Relaxed crystal structures

TmMn4Si2 (Cmmm), relaxed in r2SCAN:
{"group": "Cmmm", "cell": {"a": 3.847, "b": 14.021, "c": 3.948}, "sites": [["Tm", "2a", 0, 0, 0], ["Mn", "4i", 0, 0.3141, 0], ["Mn", "4j", 0, 0.1878, 0.5], ["Si", "4j", 0, 0.4155, 0.5]]}

TmMn4Si2 (P42/mnm), relaxed in r2SCAN:
{"group": "P4_2/mnm", "cell": {"a": 7.52, "c": 3.858}, "sites": [["Tm", "2b", 0, 0, 0.5], ["Mn", "8i", 0.0888, 0.3454, 0], ["Si", "4g", 0.2118, 0.7882, 0]]}
